Relaxed point defects in AlGa3In8As12 (P1)

Each is one defect in a periodic cell, named by the atoms that it adds and removes. Nearby atoms may have rearranged, and its site needn't be the most stable one. Unless it was free, the lattice is the bulk crystal's, which may come from another functional.

One As vacancy (Al3As35Ga9In24, charge +3), relaxed in r2SCAN:
71
Lattice="9.7107 -0.0009 -6.8564 -0.0016 12.6563 -0.0005 2.4545 -0.0009 13.7502" pbc="T T T"
As 8.521 11.709 -5.956
Ga 7.972 11.65 -3.612
In 8.463 3.146 -3.484
In 8.482 7.359 -3.488
Ga 4.852 5.308 -3.428
As 7.168 5.264 -2.619
As 7.348 9.581 -2.6
As 7.311 0.988 -2.457
As 3.676 7.258 -2.485
Al 7.283 0.996 0.034
In 3.66 3.217 -0.012
In 7.295 5.26 0.004
Ga 3.665 7.311 -0.014
In 7.256 9.55 0.029
In 3.677 11.58 0.008
In 10.983 11.591 0.524
As 2.47 9.356 0.748
As 2.312 1.036 0.788
As 9.622 1.107 0.794
As 6.146 3.025 0.808
As 5.978 7.392 0.807
As 9.763 9.333 0.803
As 2.472 5.379 0.952
As 9.753 5.397 0.976
As 6.118 11.717 0.972
In 2.692 1.471 3.302
In 2.69 9.034 3.293
In 6.105 3.15 3.429
Ga 2.443 5.318 3.431
In 6.111 7.376 3.436
Ga 6.095 11.65 3.428
In 9.734 1.088 3.471
Ga 9.734 5.323 3.46
In 9.72 9.426 3.467
As 4.756 5.267 4.247
As 8.411 11.594 4.217
As 1.222 3.346 4.28
As 8.578 3.309 4.259
As 4.97 9.643 4.299
As 4.95 0.937 4.44
As 1.211 7.242 4.42
As 8.554 7.265 4.415
In 8.472 11.579 6.839
Al 4.885 1.047 6.927
Al 12.134 1.046 6.907
In 8.505 3.221 6.88
In 1.272 3.255 6.912
In 4.889 5.261 6.876
Ga 1.266 7.322 6.911
Ga 8.505 7.323 6.896
In 4.874 9.494 6.927
In 12.115 9.494 6.88
As 7.215 1.068 7.677
As 3.737 3.047 7.705
As 10.999 3.053 7.673
As 3.565 7.374 7.696
As 10.836 7.364 7.663
As 7.374 9.354 7.693
As 7.339 5.379 7.841
As 3.8 11.71 7.897
In 7.269 1.085 10.304
In 3.646 3.121 10.327
In 3.66 7.391 10.326
In 7.283 9.419 10.314
Ga 3.695 11.645 10.397
As 6.139 3.299 11.125
As 2.342 5.265 11.106
As 2.508 9.625 11.119
As 6.025 11.586 11.141
As 2.492 0.945 11.288
In 2.472 5.258 13.722

One As vacancy (Al3As35Ga9In24, charge -3), relaxed in r2SCAN:
71
Lattice="9.7107 -0.0009 -6.8564 -0.0016 12.6563 -0.0005 2.4545 -0.0009 13.7502" pbc="T T T"
As 8.582 3.021 -6.039
As 8.545 11.707 -5.989
Ga 9.159 11.69 -3.53
In 4.935 1.054 -3.397
In 8.487 3.118 -3.379
Ga 4.829 5.324 -3.387
In 8.503 7.406 -3.388
In 4.966 9.51 -3.408
As 7.52 9.754 -2.681
As 3.696 3.269 -2.569
As 7.155 5.272 -2.612
As 7.445 0.846 -2.512
As 3.702 7.33 -2.467
Al 0.044 0.992 -0.018
Al 7.346 0.989 -0.024
In 10.882 3.196 0.016
In 0.019 5.255 0.007
In 7.258 5.258 0.031
Ga 10.892 7.347 0.02
Ga 3.628 7.399 0.046
In 0.062 9.546 -0.018
In 7.354 9.572 -0.049
In 3.603 3.117 0.09
In 3.608 11.569 0.089
As 9.691 0.948 0.739
As 9.873 9.481 0.73
As 6.143 2.99 0.814
As 5.994 7.435 0.795
As 2.279 1.005 1.02
As 2.499 5.377 0.963
As 9.736 5.382 1.001
As 2.472 9.364 1.007
As 6.124 11.715 0.961
In 9.733 1.033 3.371
In 6.027 7.469 3.445
In 9.729 9.473 3.362
In 5.999 3.021 3.454
Ga 2.428 5.33 3.462
Ga 9.691 5.313 3.479
Ga 5.995 11.625 3.469
In 1.861 0.705 3.805
In 1.914 9.83 3.751
As 8.539 3.254 4.245
As 4.78 5.257 4.214
As 4.729 9.641 4.211
As 8.362 11.583 4.215
As 1.275 3.308 4.255
As 4.71 0.888 4.391
As 1.259 7.264 4.405
As 8.538 7.302 4.396
In 1.501 11.614 6.334
In 4.888 9.559 6.835
In 8.532 11.586 6.847
Al 4.896 0.99 6.872
In 8.547 3.195 6.885
In 4.868 5.257 6.853
Ga 8.548 7.344 6.899
As 7.214 1.066 7.699
As 3.71 3.025 7.662
As 3.551 7.395 7.65
As 10.876 7.393 7.7
As 7.377 9.361 7.698
As 7.345 5.374 7.846
As 3.752 11.713 7.862
In 3.672 3.11 10.287
In 3.682 7.409 10.279
Ga 3.708 11.634 10.32
As 2.349 5.265 11.11
As 2.512 9.622 11.102
As 2.498 0.94 11.245
As 6.018 11.6 11.187

One As vacancy (Al3As35Ga9In24, charge +1), relaxed in r2SCAN:
71
Lattice="9.7107 -0.0009 -6.8564 -0.0016 12.6563 -0.0005 2.4545 -0.0009 13.7502" pbc="T T T"
As 8.533 11.707 -5.894
In 4.869 1.058 -3.409
In 8.485 3.125 -3.423
Ga 4.862 5.327 -3.398
In 8.513 7.41 -3.431
Ga 8.535 11.591 -3.414
As 7.299 9.61 -2.651
As 7.188 5.286 -2.585
As 7.361 0.921 -2.476
As 3.674 7.282 -2.456
Al 7.314 1.046 -0.007
In 3.62 3.224 -0.002
In 10.928 3.2 0.026
Ga 10.924 7.292 0.042
Ga 3.632 7.372 0.036
In 7.311 9.526 -0.009
In 3.603 11.567 0.014
In 7.269 5.28 0.06
In 0.047 9.538 0.089
As 2.312 1.068 0.783
As 9.62 1.055 0.819
As 6.117 3.035 0.807
As 9.8 9.356 0.811
As 5.947 7.445 0.876
As 6.119 11.727 0.907
As 2.458 5.393 0.963
As 9.737 5.363 0.985
As 2.552 9.36 1.007
Ga 6.314 12.045 3.298
In 2.398 1.032 3.408
In 9.751 1.093 3.442
In 6.089 3.169 3.421
In 9.759 9.417 3.43
Ga 2.396 5.278 3.453
Ga 9.682 5.323 3.461
In 5.998 7.406 3.524
In 2.75 9.355 3.717
As 1.2 11.501 4.238
As 1.264 3.257 4.257
As 8.561 3.294 4.28
As 4.71 5.248 4.293
As 8.453 11.571 4.273
As 4.88 0.976 4.41
As 1.273 7.25 4.42
As 8.511 7.31 4.432
In 4.728 9.427 6.439
Al 4.893 0.977 6.915
Al 12.152 1.004 6.887
In 8.512 3.223 6.911
In 4.861 5.226 6.93
Ga 8.503 7.37 6.911
In 1.248 11.601 6.864
In 8.497 11.573 6.925
As 7.22 9.359 7.562
As 7.21 1.068 7.706
As 3.708 2.989 7.69
As 11.009 3.039 7.693
As 3.538 7.368 7.665
As 10.841 7.401 7.693
As 3.738 11.628 7.746
As 7.344 5.399 7.86
In 7.236 9.442 10.231
In 3.639 3.129 10.314
In 3.674 7.425 10.3
Ga 3.677 11.597 10.27
As 6.151 3.298 11.125
As 2.321 5.294 11.092
As 5.985 11.582 11.125
As 2.5 0.92 11.244
As 2.523 9.624 11.185
In 2.449 5.267 13.728

One As vacancy (Al3As35Ga9In24, charge -1), relaxed in r2SCAN:
71
Lattice="9.7107 -0.0009 -6.8564 -0.0016 12.6563 -0.0005 2.4545 -0.0009 13.7502" pbc="T T T"
As 8.54 11.77 -5.965
Ga 8.846 12.028 -3.493
In 8.462 3.237 -3.422
Ga 4.831 5.37 -3.375
In 8.532 7.5 -3.394
In 5.032 9.542 -3.382
As 3.677 3.324 -2.597
As 7.164 5.375 -2.605
As 7.609 9.871 -2.634
As 7.289 1.045 -2.509
As 3.717 7.39 -2.407
Al 7.33 0.988 -0.028
In 10.906 3.124 -0.023
In 3.644 3.191 0.041
In 0.009 5.266 -0.003
In 7.271 5.261 0.029
In 7.349 9.576 -0.01
Ga 10.919 7.255 0.074
Ga 3.619 7.439 0.133
In 0.052 9.576 0.06
In 3.619 11.578 0.053
As 9.722 0.826 0.591
As 2.283 1.059 0.811
As 6.155 2.997 0.818
As 5.995 7.435 0.805
As 9.813 9.308 0.85
As 9.748 5.292 0.992
As 2.485 5.397 0.964
As 6.117 11.719 0.96
As 2.457 9.446 1.133
In 9.754 0.981 3.269
In 1.793 0.742 3.431
In 5.946 2.995 3.449
Ga 2.448 5.305 3.449
In 6.105 7.376 3.436
Ga 9.699 5.26 3.473
In 9.726 9.446 3.468
Ga 6.01 11.65 3.462
In 2.35 9.646 3.959
As 8.521 3.19 4.192
As 1.258 3.271 4.216
As 4.779 5.236 4.234
As 8.37 11.597 4.225
As 4.587 0.837 4.339
As 4.981 9.583 4.305
As 1.266 7.24 4.45
As 8.57 7.245 4.423
In 1.447 11.248 6.431
Al 4.83 0.974 6.823
In 8.524 3.184 6.843
In 4.879 5.256 6.874
Ga 8.558 7.32 6.918
In 4.951 9.529 6.932
In 8.52 11.601 6.861
As 7.161 1.062 7.643
As 3.709 3.02 7.649
As 11.007 3.043 7.683
As 3.57 7.385 7.693
As 10.885 7.407 7.713
As 7.439 9.357 7.74
As 3.723 11.679 7.829
As 7.351 5.372 7.855
In 7.268 1.094 10.287
In 3.655 3.132 10.271
In 3.69 7.427 10.326
Ga 3.676 11.622 10.306
As 2.347 5.269 11.11
As 2.484 0.949 11.189
As 2.514 9.632 11.17
As 6.009 11.596 11.152
Al 2.456 1.036 13.661

One As vacancy (Al3As35Ga9In24, charge -2, atomic moments summing to 0.6 μB), relaxed in r2SCAN:
71
Lattice="9.7107 -0.0009 -6.8564 -0.0016 12.6563 -0.0005 2.4545 -0.0009 13.7502" pbc="T T T"
As 8.533 11.744 -5.982
Ga 8.878 11.955 -3.507
In 8.48 3.199 -3.405
Ga 4.838 5.347 -3.383
In 8.538 7.471 -3.39
In 5.018 9.537 -3.393
As 3.676 3.307 -2.578
As 7.17 5.344 -2.607
As 7.588 9.835 -2.646
As 7.314 1.002 -2.496
As 3.725 7.363 -2.443
Al 7.326 1 -0.007
In 10.893 3.159 -0.01
In 0.019 5.262 0.003
In 7.272 5.26 0.031
Ga 10.913 7.307 0.05
In 0.059 9.562 0.033
In 7.363 9.578 -0.014
In 3.614 3.152 0.071
Ga 3.636 7.42 0.079
In 3.617 11.576 0.058
As 9.695 0.901 0.675
As 6.138 3.003 0.823
As 6.004 7.434 0.803
As 9.86 9.407 0.788
As 2.277 1.02 0.926
As 9.748 5.339 0.993
As 2.497 5.392 0.965
As 2.478 9.402 1.049
As 6.119 11.716 0.962
In 9.74 1.013 3.325
In 6.087 7.394 3.442
In 9.733 9.457 3.417
In 5.952 2.99 3.458
Ga 2.436 5.292 3.458
Ga 9.7 5.276 3.474
Ga 6.009 11.631 3.467
In 1.771 0.623 3.608
In 2.228 9.727 3.833
As 1.275 3.237 4.227
As 8.516 3.218 4.218
As 4.778 5.235 4.23
As 8.371 11.59 4.219
As 4.904 9.587 4.266
As 4.62 0.836 4.363
As 1.28 7.248 4.428
As 8.568 7.264 4.409
In 1.459 11.455 6.354
Al 4.851 0.972 6.844
In 8.533 3.191 6.859
In 4.874 5.252 6.87
Ga 8.556 7.329 6.91
In 4.926 9.54 6.892
In 8.518 11.593 6.85
As 7.179 1.066 7.658
As 3.707 3.018 7.655
As 11.02 3.033 7.693
As 3.567 7.388 7.68
As 10.882 7.401 7.71
As 7.417 9.357 7.726
As 3.729 11.688 7.842
As 7.35 5.372 7.851
In 7.294 1.09 10.303
In 3.658 3.122 10.278
In 3.692 7.423 10.311
Ga 3.691 11.623 10.306
As 2.35 5.267 11.112
As 2.514 9.629 11.147
As 2.493 0.942 11.216
As 6.015 11.601 11.16
Al 2.479 1.017 13.694

One As vacancy (Al3As35Ga9In24, charge -4, atomic moments summing to 0.6 μB), relaxed in r2SCAN:
71
Lattice="9.7107 -0.0009 -6.8564 -0.0016 12.6563 -0.0005 2.4545 -0.0009 13.7502" pbc="T T T"
As 8.579 3.015 -6.037
As 8.56 11.712 -5.91
In 4.931 1.056 -3.386
In 8.508 3.095 -3.371
Ga 4.836 5.314 -3.398
In 8.503 7.416 -3.373
In 4.929 9.473 -3.406
Ga 9.168 11.663 -3.377
As 7.453 9.725 -2.663
As 3.69 3.279 -2.592
As 7.171 5.26 -2.618
As 7.418 0.856 -2.488
As 3.678 7.297 -2.471
Al 0.041 0.98 -0.011
Al 7.329 1.008 -0.01
In 10.888 3.185 -0.017
In 0.012 5.258 0.016
In 7.266 5.257 0.025
Ga 3.618 7.392 0.039
Ga 10.886 7.357 0.003
In 0.059 9.566 -0.004
In 7.332 9.555 -0.038
In 3.598 3.14 0.062
In 3.612 11.569 0.065
As 9.676 0.963 0.743
As 6.131 3.009 0.824
As 5.979 7.417 0.804
As 9.844 9.463 0.755
As 2.3 1.024 0.963
As 2.488 5.384 0.974
As 9.751 5.375 0.984
As 2.483 9.363 0.986
As 6.124 11.717 0.968
In 9.738 1.039 3.368
In 9.724 9.454 3.376
In 6.019 3.047 3.466
Ga 2.391 5.332 3.484
Ga 9.705 5.31 3.471
In 6.036 7.463 3.454
Ga 6.029 11.631 3.481
In 1.964 0.607 3.731
In 1.959 9.942 3.711
As 1.311 3.251 4.223
As 8.556 3.264 4.248
As 4.763 5.267 4.218
As 4.761 9.644 4.202
As 8.39 11.583 4.228
As 4.777 0.908 4.398
As 1.278 7.326 4.386
As 8.543 7.284 4.404
In 1.393 11.597 6.281
In 4.883 9.581 6.826
Al 4.903 0.986 6.874
In 8.543 3.193 6.887
In 4.865 5.266 6.855
Ga 8.544 7.346 6.901
In 8.568 11.589 6.867
As 3.548 7.409 7.648
As 7.218 1.061 7.709
As 3.712 3.027 7.659
As 10.872 7.402 7.707
As 7.371 9.367 7.696
As 7.346 5.377 7.841
As 3.696 11.723 7.829
In 3.663 3.109 10.285
In 3.668 7.407 10.277
Ga 3.703 11.634 10.289
As 2.346 5.263 11.116
As 2.51 9.626 11.109
As 2.498 0.935 11.249
As 6.009 11.592 11.163

One Ga vacancy (Al3As36Ga8In24, charge -3), loosely relaxed in r2SCAN:
71
Lattice="9.7107 -0.0009 -6.8564 -0.0016 12.6563 -0.0005 2.4545 -0.0009 13.7502" pbc="T T T"
As 8.578 3.043 -6.035
As 8.546 11.711 -5.901
In 4.864 1.079 -3.423
In 8.625 3.098 -3.368
Ga 4.875 5.313 -3.425
In 8.627 7.376 -3.361
In 4.862 9.436 -3.429
Ga 8.507 11.63 -3.391
As 7.203 5.248 -2.636
As 7.354 9.599 -2.614
As 7.33 0.942 -2.454
As 3.684 7.269 -2.477
Ga 10.918 7.353 -0.077
Al 0.015 1.026 0.02
Al 7.282 1.022 0.036
In 3.596 3.319 0.04
In 0.146 5.259 0.029
In 7.298 5.253 0.007
Ga 3.603 7.242 0.035
In 0.013 9.513 0.021
In 7.273 9.525 0.022
In 3.622 11.592 0.034
In 10.924 11.589 -0.006
As 2.335 1.089 0.819
As 9.623 1.081 0.802
As 6.119 3.031 0.836
As 5.967 7.385 0.82
As 2.506 9.344 0.834
As 9.777 9.366 0.83
As 9.78 5.381 0.961
As 6.111 11.715 0.972
As 2.496 5.399 1.211
In 9.731 1.078 3.434
In 2.353 1.179 3.495
In 6.018 3.24 3.491
Ga 9.743 5.309 3.45
In 6.031 7.273 3.487
In 2.367 9.317 3.497
In 9.716 9.437 3.452
Ga 6.041 11.647 3.469
As 1.411 3.553 4.134
As 4.472 5.267 4.13
As 4.915 9.595 4.233
As 1.139 11.579 4.217
As 8.399 11.597 4.243
As 8.564 3.296 4.254
As 1.385 7.025 4.345
As 4.887 0.969 4.399
As 8.55 7.262 4.411
In 1.219 3.217 6.723
In 4.897 5.265 6.716
Al 4.871 1.031 6.879
In 8.554 3.226 6.889
Ga 8.557 7.326 6.906
In 4.857 9.518 6.858
In 8.529 11.591 6.884
As 7.207 1.074 7.687
As 3.712 3.055 7.655
As 3.547 7.373 7.654
As 10.876 7.364 7.722
As 7.365 9.36 7.688
As 7.335 5.384 7.83
As 3.701 11.713 7.826
In 3.663 3.13 10.273
In 3.677 7.379 10.275
Ga 3.66 11.636 10.318
As 6.15 3.299 11.137
As 2.355 5.262 11.13
As 2.509 9.61 11.127
As 5.993 11.589 11.129
As 2.493 0.947 11.271

One Ga vacancy (Al3As36Ga8In24, charge -2, atomic moments summing to 0.6 μB), relaxed in r2SCAN:
71
Lattice="9.7107 -0.0009 -6.8564 -0.0016 12.6563 -0.0005 2.4545 -0.0009 13.7502" pbc="T T T"
As 8.597 3.057 -6.046
As 8.549 11.704 -5.9
In 4.871 1.082 -3.427
In 8.615 3.142 -3.398
Ga 4.874 5.317 -3.426
In 8.635 7.404 -3.36
Ga 8.506 11.646 -3.397
As 3.707 3.298 -2.617
As 7.215 5.27 -2.635
As 7.349 9.616 -2.615
As 7.349 0.967 -2.458
As 3.686 7.276 -2.489
Ga 10.902 7.371 -0.081
Al 0.019 1.02 0.029
Al 7.284 1.029 0.031
In 3.595 3.327 0.03
In 0.154 5.274 0.016
In 7.301 5.253 0.009
Ga 3.586 7.233 0.012
In 0.018 9.509 0.022
In 7.276 9.525 0.02
In 3.616 11.589 0.032
In 10.925 11.594 -0.002
As 2.342 1.097 0.821
As 9.621 1.083 0.808
As 6.117 3.034 0.83
As 5.947 7.379 0.809
As 2.515 9.331 0.838
As 9.773 9.373 0.842
As 9.782 5.385 0.957
As 6.109 11.712 0.967
As 2.497 5.392 1.199
In 9.732 1.076 3.439
Ga 9.729 5.315 3.442
In 2.376 1.157 3.486
In 6.027 3.193 3.477
In 6.003 7.303 3.459
In 2.348 9.323 3.492
In 9.707 9.435 3.458
Ga 6.051 11.638 3.46
As 1.425 3.5 4.169
As 4.527 5.227 4.164
As 4.897 9.595 4.227
As 1.133 11.581 4.22
As 8.398 11.593 4.249
As 8.566 3.296 4.256
As 4.893 0.948 4.398
As 1.382 7.034 4.357
As 8.522 7.253 4.413
In 1.231 3.219 6.756
In 4.886 5.26 6.753
Al 4.869 1.024 6.88
In 8.553 3.224 6.891
Ga 8.551 7.322 6.906
In 4.861 9.51 6.857
In 8.529 11.592 6.886
As 7.205 1.075 7.685
As 3.718 3.048 7.672
As 3.532 7.373 7.651
As 10.874 7.36 7.728
As 7.369 9.357 7.681
As 7.34 5.378 7.837
As 3.702 11.704 7.823
In 3.664 3.127 10.292
In 3.672 7.378 10.275
In 7.313 9.443 10.312
Ga 3.654 11.639 10.314
As 2.341 5.261 11.124
As 2.507 9.607 11.13
As 5.993 11.592 11.129
As 2.492 0.944 11.283

One Al vacancy (Al2As36Ga9In24, charge -3), loosely relaxed in r2SCAN:
71
Lattice="9.7107 -0.0009 -6.8564 -0.0016 12.6563 -0.0005 2.4545 -0.0009 13.7502" pbc="T T T"
In 9.631 5.151 -6.799
In 9.641 9.66 -6.803
As 8.649 11.949 -5.964
In 8.489 3.11 -3.568
Ga 8.472 11.631 -3.528
Ga 4.842 5.301 -3.4
In 8.483 7.396 -3.444
As 7.188 5.247 -2.636
As 7.336 9.622 -2.61
As 7.34 0.946 -2.472
As 3.671 7.275 -2.465
Al 7.31 1.017 0.01
In 7.298 5.252 -0.005
Ga 3.618 7.341 0.033
In 7.282 9.55 0.014
In 3.587 11.717 0.042
In 3.593 3.105 0.055
As 2.044 1.085 0.691
As 9.629 1.063 0.828
As 6.137 3.031 0.812
As 5.973 7.39 0.809
As 2.478 9.394 0.788
As 9.787 9.369 0.827
As 2.455 5.369 0.954
As 9.769 5.375 0.974
As 6.113 11.728 0.963
In 2.463 1.074 3.277
In 6.11 3.108 3.445
Ga 2.424 5.3 3.44
In 6.091 7.392 3.448
In 2.417 9.474 3.414
In 9.876 1.059 3.478
Ga 9.743 5.289 3.482
In 9.737 9.464 3.471
Ga 6.115 11.657 3.457
As 1.27 3.276 4.224
As 4.765 5.257 4.249
As 4.926 9.629 4.244
As 1.104 11.622 4.208
As 8.592 3.269 4.28
As 8.431 11.614 4.274
As 4.899 0.947 4.392
As 1.259 7.28 4.386
As 8.562 7.269 4.417
In 1.234 3.196 6.842
In 1.24 11.602 6.829
Al 4.896 1.02 6.88
In 8.656 3.209 6.948
In 4.886 5.252 6.888
Ga 1.23 7.338 6.879
Ga 8.528 7.338 6.927
In 4.878 9.552 6.879
In 8.636 11.592 6.943
As 11.157 2.778 7.597
As 7.218 1.072 7.672
As 3.723 3.029 7.695
As 3.563 7.396 7.689
As 10.872 7.4 7.674
As 7.367 9.374 7.7
As 3.703 11.725 7.824
As 7.354 5.369 7.851
In 7.315 1.073 10.315
In 3.608 3.009 10.347
In 3.64 7.395 10.343
In 7.287 9.461 10.335
Ga 3.611 11.735 10.335
As 6.131 3.292 11.148
As 2.358 5.243 11.133
As 2.519 9.64 11.14
As 5.974 11.603 11.126
As 2.512 0.926 11.519

One Al vacancy (Al2As36Ga9In24, charge -2, atomic moments summing to 0.6 μB), relaxed in r2SCAN:
71
Lattice="9.7107 -0.0009 -6.8564 -0.0016 12.6563 -0.0005 2.4545 -0.0009 13.7502" pbc="T T T"
In 9.672 9.631 -6.825
As 8.635 11.875 -5.93
In 8.483 3.125 -3.577
Ga 8.494 11.651 -3.485
In 4.863 1.071 -3.432
Ga 4.842 5.307 -3.401
In 8.488 7.396 -3.438
As 7.182 5.25 -2.627
As 7.338 9.625 -2.616
As 7.342 0.96 -2.473
As 3.668 7.274 -2.464
Al 7.294 1.016 0.007
In 3.569 3.112 0.036
In 7.286 5.248 0
Ga 3.618 7.327 0.029
Ga 10.932 7.339 0.021
In 7.288 9.547 0.011
In 3.596 11.684 0.036
As 2.08 1.042 0.724
As 9.614 1.073 0.824
As 6.112 3.022 0.814
As 5.967 7.389 0.808
As 2.49 9.38 0.789
As 9.789 9.371 0.834
As 2.438 5.351 0.945
As 9.765 5.369 0.978
As 6.114 11.719 0.963
In 2.465 1.074 3.303
In 6.11 3.111 3.447
Ga 2.423 5.293 3.433
In 6.09 7.395 3.448
In 2.419 9.47 3.416
In 9.889 1.074 3.467
Ga 9.743 5.29 3.483
In 9.741 9.462 3.476
Ga 6.114 11.665 3.454
As 1.262 3.274 4.218
As 4.762 5.257 4.243
As 4.931 9.635 4.236
As 1.118 11.621 4.226
As 8.598 3.268 4.286
As 8.443 11.626 4.259
As 4.909 0.949 4.403
As 1.262 7.274 4.386
As 8.563 7.27 4.416
In 1.236 3.198 6.842
Al 4.894 1.021 6.885
In 12.067 5.15 6.948
In 4.882 5.261 6.884
Ga 8.529 7.348 6.919
In 4.886 9.557 6.869
In 1.236 11.607 6.85
In 8.611 11.637 6.908
In 8.667 3.238 6.95
As 11.15 2.78 7.605
As 7.226 1.101 7.676
As 3.729 3.035 7.692
As 3.56 7.405 7.691
As 10.867 7.401 7.679
As 7.389 9.392 7.692
As 3.708 11.718 7.819
As 7.347 5.38 7.853
In 3.596 2.994 10.338
In 3.634 7.394 10.343
In 7.288 9.468 10.327
Ga 3.614 11.748 10.321
As 6.121 3.285 11.142
As 2.361 5.227 11.138
As 2.529 9.652 11.132
As 5.968 11.601 11.127
As 2.512 0.914 11.512

One In vacancy (Al3As36Ga9In23, charge -3), relaxed in r2SCAN:
71
Lattice="9.7107 -0.0009 -6.8564 -0.0016 12.6563 -0.0005 2.4545 -0.0009 13.7502" pbc="T T T"
As 8.568 3.033 -6.049
As 8.559 11.694 -5.885
In 4.86 1.05 -3.41
In 8.505 3.119 -3.403
Ga 4.86 5.332 -3.406
In 8.645 7.403 -3.369
In 4.866 9.446 -3.435
Ga 8.628 11.651 -3.358
As 3.697 3.298 -2.612
As 7.195 5.287 -2.627
As 7.368 9.625 -2.631
As 7.332 0.935 -2.455
As 3.672 7.285 -2.454
Ga 10.913 7.305 -0.102
Al 0.018 0.994 0.026
Al 7.286 0.997 0.034
In 3.619 3.216 0.035
In 10.918 3.207 0.001
In 0.014 5.288 0.019
In 7.279 5.28 0.018
In 7.297 9.542 0.007
Ga 3.58 7.461 0.065
In 0.168 9.536 0.07
In 3.585 11.455 0.075
As 2.342 1.046 0.823
As 9.631 1.034 0.792
As 6.134 3.031 0.826
As 5.956 7.405 0.818
As 9.807 9.351 0.804
As 2.48 5.407 0.992
As 9.755 5.38 0.986
As 6.104 11.711 0.981
As 2.515 9.347 1.206
In 9.736 1.048 3.428
In 9.738 9.442 3.435
In 2.35 0.943 3.494
In 6.036 3.121 3.466
Ga 9.709 5.323 3.475
Ga 2.353 5.409 3.516
In 6 7.541 3.477
Ga 6.038 11.528 3.499
As 4.589 9.662 4.091
As 1.258 11.306 4.092
As 1.302 3.275 4.231
As 4.744 5.3 4.219
As 8.408 11.585 4.25
As 8.561 3.28 4.26
As 1.411 7.511 4.322
As 4.893 0.921 4.396
As 8.52 7.287 4.408
In 4.864 9.55 6.688
In 1.235 11.565 6.696
Al 4.864 0.996 6.879
In 8.517 3.207 6.897
In 4.858 5.296 6.852
Ga 8.549 7.363 6.903
In 8.556 11.572 6.886
As 3.533 7.428 7.644
As 7.197 1.052 7.695
As 3.722 3.04 7.673
As 10.868 7.423 7.721
As 7.332 9.368 7.679
As 7.342 5.396 7.839
As 3.686 11.691 7.805
In 3.652 3.12 10.305
In 3.677 7.413 10.271
Ga 3.67 11.616 10.294
As 2.344 5.277 11.118
As 2.515 9.617 11.158
As 5.985 11.578 11.155
As 2.496 0.932 11.275

One In vacancy (Al3As36Ga9In23, charge -2, atomic moments summing to 0.6 μB), relaxed in r2SCAN:
71
Lattice="9.7107 -0.0009 -6.8564 -0.0016 12.6563 -0.0005 2.4545 -0.0009 13.7502" pbc="T T T"
As 8.559 11.695 -5.887
In 4.859 1.052 -3.41
In 8.503 3.123 -3.412
Ga 4.864 5.342 -3.409
In 8.616 7.436 -3.395
Ga 8.635 11.667 -3.369
As 3.704 3.302 -2.612
As 7.21 5.295 -2.627
As 7.368 9.646 -2.631
As 7.334 0.939 -2.459
As 3.677 7.289 -2.45
Al 0.016 0.998 0.021
Al 7.286 1.004 0.025
In 3.62 3.213 0.031
In 10.922 3.203 0.01
In 0.012 5.285 0.02
In 7.279 5.281 0.015
In 7.302 9.541 0.007
Ga 3.579 7.467 0.062
In 0.18 9.549 0.079
In 3.568 11.447 0.068
As 2.341 1.039 0.823
As 9.625 1.032 0.796
As 6.135 3.031 0.82
As 5.956 7.405 0.809
As 9.81 9.359 0.809
As 2.483 5.406 0.98
As 9.755 5.376 0.98
As 6.094 11.707 0.963
As 2.53 9.337 1.24
In 9.722 1.042 3.428
In 9.739 9.443 3.438
In 2.341 0.947 3.49
In 6.047 3.115 3.455
Ga 9.712 5.324 3.471
Ga 2.38 5.385 3.493
In 6.01 7.505 3.458
Ga 6.008 11.571 3.46
As 4.629 9.635 4.114
As 1.27 11.292 4.095
As 1.294 3.275 4.241
As 4.757 5.285 4.224
As 8.376 11.567 4.247
As 8.563 3.277 4.256
As 1.393 7.456 4.342
As 4.879 0.929 4.399
As 8.524 7.288 4.408
In 4.848 9.552 6.723
In 1.232 11.573 6.694
Ga 1.217 7.318 6.787
Al 4.867 0.994 6.884
In 8.52 3.208 6.895
In 4.862 5.291 6.858
Ga 8.542 7.365 6.899
In 8.549 11.579 6.883
As 7.199 1.056 7.696
As 3.726 3.037 7.676
As 11.023 3.033 7.698
As 3.544 7.422 7.665
As 10.875 7.432 7.708
As 7.336 9.37 7.673
As 7.347 5.395 7.84
As 3.677 11.695 7.81
In 3.651 3.122 10.306
In 3.675 7.416 10.291
In 7.313 9.45 10.31
Ga 3.664 11.62 10.297
As 2.344 5.278 11.122
As 2.516 9.622 11.17
As 5.982 11.579 11.154
As 2.487 0.93 11.273
